Relaxed surfaces of YO2 (C2/m)

Miller indices refer to the conventional cell with roughly a = 6.8 Å, b = 3.7 Å, c = 6.2 Å, beta = 96.0°. A slab's termination, or an adsorbate's site, needn't be the most stable one. Unless it was free, the lattice is the bulk crystal's, which may come from another functional.

A (11-1) slab (20 O and 10 Y atoms), relaxed in r2SCAN:
30
Lattice="3.8388 0 0 1.3681 6.8007 0 0 0 28.8605" pbc="T T F"
O 1.077 1.903 7.78
O 3.927 4.987 8.033
Y 2.991 2.849 8.404
Y 2.468 6.712 8.73
O 1.261 4.661 8.891
O 2.984 0.774 9.467
O 3.039 3.37 10.588
O 2.22 6.391 11.052
Y 1.109 4.3 11.314
Y 3.059 1.307 11.63
O 3.348 6.001 11.917
O 1.122 2.238 12.344
O 1.224 4.784 13.551
O 2.844 1 14.005
Y 3.129 5.698 14.301
Y 1.23 2.721 14.559
O 0.147 0.618 14.856
O 3.135 3.635 15.31
O 3.237 6.182 16.516
O 1.011 2.418 16.944
Y 3.771 0.312 17.231
Y 3.25 4.119 17.546
O 2.139 2.028 17.809
O 1.32 5.049 18.273
O 3.846 0.844 19.393
O 3.098 3.758 19.97
Y 1.891 1.708 20.131
Y 1.368 5.571 20.457
O 4.271 3.432 20.827
O 3.282 6.517 21.08

A (201) slab (20 O and 10 Y atoms), relaxed in r2SCAN:
30
Lattice="3.7511 0 0 -1.8756 7.3757 0 0 0 28.4141" pbc="T T F"
O 1.876 5.008 7.84
O 0 0.249 8.349
Y 0 6.074 8.42
O 0 1.651 8.851
Y 1.876 3.191 9.04
O 0 4.189 9.722
O 0 6.886 10.485
Y 0 0.588 11.069
O 1.876 2.113 11.119
O 1.876 3.441 11.765
Y 0 4.989 11.796
O 1.876 6.056 12.407
O 0 1.353 13.219
Y 1.876 2.397 13.908
O 0 3.936 13.912
O 0 5.293 14.502
Y 1.876 6.832 14.506
O 1.876 0.5 15.195
O 1.876 3.173 16.007
Y 0 4.24 16.618
O 1.876 5.788 16.649
Y 1.876 1.265 17.345
O 1.876 7.116 17.295
O 0 2.343 17.929
O 0 5.04 18.692
Y 1.876 6.037 19.374
O 1.876 0.202 19.563
Y 0 3.155 19.995
O 1.876 1.604 20.065
O 1.876 4.221 20.574

A (001) slab (12 O and 6 Y atoms), relaxed in r2SCAN:
18
Lattice="3.7511 0 0 -1.8756 3.3494 0 0 0 31.9453" pbc="T T F"
O 1.876 3.006 7.651
Y 0 1.862 8.173
O 1.876 1.013 9.481
O 0 3.06 10.181
Y 1.876 2.265 11.493
O 0 1.095 12.009
O 1.876 2.253 13.795
Y 0 1.087 14.311
O 1.876 0.278 15.611
O 0 2.341 16.334
Y 1.876 1.531 17.634
O 0 0.365 18.15
O 1.876 1.524 19.937
Y 0 0.353 20.453
O 0 2.908 21.764
O 0 1.605 22.464
Y 1.876 0.756 23.772
O 1.876 2.961 24.294

A (11-1) slab (28 O and 14 Y atoms), relaxed in r2SCAN with the first 14 atoms held:
42
Lattice="3.8388 0 0 1.3681 6.8007 0 0 0 34.7742" pbc="T T F"
Y 3.129 5.711 14.306
Y 1.23 2.708 14.554
O 0.137 0.617 14.869
O 3.135 3.632 15.297
O 3.23 6.19 16.521
O 1.021 2.404 16.948
Y 3.767 0.313 17.263
Y 3.236 4.112 17.511
O 2.143 2.02 17.826
O 1.303 5.035 18.254
O 3.868 0.793 19.477
O 3.027 3.808 19.905
Y 1.934 1.716 20.22
Y 1.404 5.515 20.468
O 1.081 1.905 7.78
O 3.933 4.99 8.028
Y 2.995 2.852 8.404
Y 2.471 6.713 8.727
O 1.262 4.662 8.892
O 2.987 0.774 9.464
O 3.042 3.372 10.588
O 2.223 6.393 11.049
Y 1.112 4.303 11.319
Y 3.062 1.306 11.625
O 3.349 6.005 11.917
O 1.125 2.235 12.342
O 1.225 4.787 13.553
O 2.848 1.002 14.002
O 4.155 3.423 20.772
O 3.308 6.439 21.221
O 2.039 2.19 22.432
O 1.183 5.221 22.857
Y 3.941 3.118 23.149
Y 2.052 0.122 23.456
O 2.31 4.832 23.725
O 3.961 1.052 24.186
O 4.016 3.651 25.31
O 3.271 6.563 25.882
Y 2.061 4.513 26.048
Y 4.008 1.573 26.37
O 4.438 6.236 26.747
O 2.083 2.519 26.994
